Relaxed surfaces of ZrWSi (Pnma)

Miller indices refer to the conventional cell with roughly a = 7.0 Å, b = 3.5 Å, c = 8.2 Å. A slab's termination, or an adsorbate's site, needn't be the most stable one. Unless it was free, the lattice is the bulk crystal's, which may come from another functional.

A (101) slab (8 Si, 8 W and 8 Zr atoms), relaxed in r2SCAN:
24
Lattice="3.5441 0 0 0 10.751 0 0 0 24.3626" pbc="T T F"
Si 0.886 8.27 7.505
Zr 2.658 10.331 7.689
Zr 0.886 5.392 8.08
W 2.658 2.96 8.62
Si 0.886 1.166 8.937
W 2.658 7.515 9.147
W 0.886 9.503 9.925
Si 2.658 5.11 10.099
W 0.886 3.333 10.49
Zr 2.658 0.861 11.075
Zr 0.886 6.598 11.497
Si 2.658 8.707 11.55
Si 0.886 2.044 12.813
Zr 2.658 4.153 12.866
Zr 0.886 9.89 13.288
W 2.658 7.418 13.873
Si 0.886 5.641 14.264
W 2.658 1.248 14.437
W 0.886 3.236 15.216
Si 2.658 9.585 15.425
W 0.886 7.791 15.742
Zr 2.658 5.359 16.283
Zr 0.886 0.42 16.674
Si 2.658 2.481 16.857

A (210) slab (20 Si, 20 W and 20 Zr atoms), relaxed in r2SCAN:
60
Lattice="8.2022 0 0 0 9.9273 0 0 0 26.2392" pbc="T T F"
Si 1.024 0.544 7.465
Si 3.077 5.508 7.465
Zr 2.623 2.796 7.833
Zr 1.478 7.759 7.833
W 7.789 2.473 8.34
W 0.569 4.887 8.284
W 4.514 7.436 8.34
W 3.532 9.851 8.284
Si 5.25 1.786 8.54
Si 7.053 6.75 8.54
Zr 5.468 4.513 8.587
Zr 6.836 9.477 8.587
Si 1.193 3.122 10.074
Si 2.908 8.086 10.074
Zr 1.356 0.409 10.23
Zr 2.745 5.373 10.23
W 3.65 2.515 10.591
W 7.726 4.961 10.633
W 0.451 7.478 10.591
W 4.578 9.925 10.633
Zr 6.813 2.091 11.016
Zr 5.491 7.054 11.016
Si 5.245 4.337 11.283
Si 7.058 9.301 11.283
Si 2.957 0.718 12.469
Si 1.144 5.682 12.469
Zr 1.376 2.964 12.733
Zr 2.726 7.928 12.733
W 0.481 0.097 13.086
W 3.62 5.061 13.086
W 4.582 2.531 13.154
W 7.721 7.494 13.154
Zr 6.827 4.627 13.506
Zr 5.477 9.591 13.506
Si 7.058 1.91 13.77
Si 5.245 6.874 13.77
Si 2.957 3.255 14.957
Si 1.144 8.218 14.957
Zr 2.712 0.537 15.223
Zr 1.389 5.501 15.223
W 7.751 0.113 15.649
W 0.477 2.631 15.606
W 4.552 5.077 15.649
W 3.625 7.594 15.606
Zr 5.457 2.219 16.009
Zr 6.846 7.182 16.009
Si 7.009 4.469 16.165
Si 5.294 9.433 16.165
Si 1.149 0.842 17.699
Zr 2.735 3.078 17.652
Si 2.952 5.805 17.699
Zr 1.366 8.042 17.652
W 3.688 0.155 17.899
W 0.413 5.119 17.899
W 7.633 2.704 17.955
W 4.671 7.668 17.955
Zr 5.579 4.796 18.406
Zr 6.724 9.76 18.406
Si 5.126 2.084 18.775
Si 7.178 7.047 18.775

A (001) slab (8 Si, 8 W and 8 Zr atoms), relaxed in r2SCAN:
24
Lattice="3.5441 0 0 0 6.9504 0 0 0 30.0425" pbc="T T F"
Zr 0.886 3.84 7.615
Si 2.658 1.721 7.71
W 2.658 6.055 8.445
W 0.886 0.899 9.333
Si 0.886 5.24 10.019
Zr 2.658 3.194 10.243
Zr 2.658 6.644 11.584
Si 0.886 1.776 11.806
W 0.886 4.367 12.491
W 2.658 2.55 13.454
Si 2.658 5.146 14.119
Zr 0.886 0.269 14.337
Zr 0.886 3.744 15.706
Si 2.658 1.671 15.924
W 2.658 6.025 16.588
W 0.886 0.891 17.552
Si 0.886 5.251 18.236
Zr 2.658 3.168 18.458
Zr 2.658 6.669 19.8
Si 0.886 1.765 20.024
W 0.886 4.375 20.71
W 2.658 2.58 21.597
Si 2.658 5.196 22.333
Zr 0.886 0.365 22.428

A (112) slab (20 Si, 20 W and 20 Zr atoms), relaxed in r2SCAN:
60
Lattice="7.8019 0 0 3.2199 10.3514 0 0 0 26.3733" pbc="T T F"
Si 4.399 1.998 7.442
Si 10.808 9.862 7.597
W 5.916 3.886 7.801
Zr 1.796 1.314 7.909
Zr 7.856 6.419 8.165
W 2.817 7.456 8.347
Zr 8.072 9.721 8.321
Si 5.12 6.207 8.393
W 5.191 8.697 8.354
Zr 3.127 4.363 8.544
Si 8.286 3.73 8.612
W 6.696 1.684 8.873
Si 2.803 0.049 10.028
W 4.283 2.098 10.045
Si 9.087 8.002 10.182
Zr 3.384 9.8 10.381
Zr 6.169 4.479 10.496
W 8.993 5.511 10.652
W 3.641 6.737 10.673
Zr 6.441 7.784 10.789
Zr 1.436 2.472 10.973
Si 3.515 4.283 11.228
W 8.322 10.194 11.335
Si 6.6 1.892 11.379
W 2.68 0.163 12.538
Si 4.411 8.463 12.516
Si 7.518 6.054 12.643
Zr 9.55 7.894 12.88
Zr 4.549 2.574 13.075
W 7.397 3.592 13.199
W 2.014 4.833 13.174
Zr 4.863 5.852 13.299
Zr 7.663 0.531 13.493
Si 1.894 2.372 13.73
W 6.732 8.262 13.835
Si 8.221 10.314 13.858
Si 2.812 6.534 14.994
W 4.31 8.582 15.038
Si 5.897 4.142 15.145
Zr 7.976 5.954 15.4
Zr 2.971 0.642 15.584
W 5.771 1.689 15.7
W 8.22 2.914 15.721
Zr 3.243 3.946 15.877
Zr 9.248 8.977 15.992
Si 0.325 0.423 16.191
W 5.128 6.327 16.328
Si 6.608 8.376 16.345
W 2.716 6.742 17.5
Zr 6.285 4.063 17.829
Si 8.928 4.695 17.761
W 6.595 0.97 18.026
Si 4.292 2.218 17.981
W 7.441 10.08 18.019
Zr 4.56 9.056 18.052
Zr 1.556 2.006 18.209
Zr 7.615 7.112 18.465
W 3.496 4.539 18.572
Si 9.626 8.914 18.777
Si 5.013 6.427 18.932
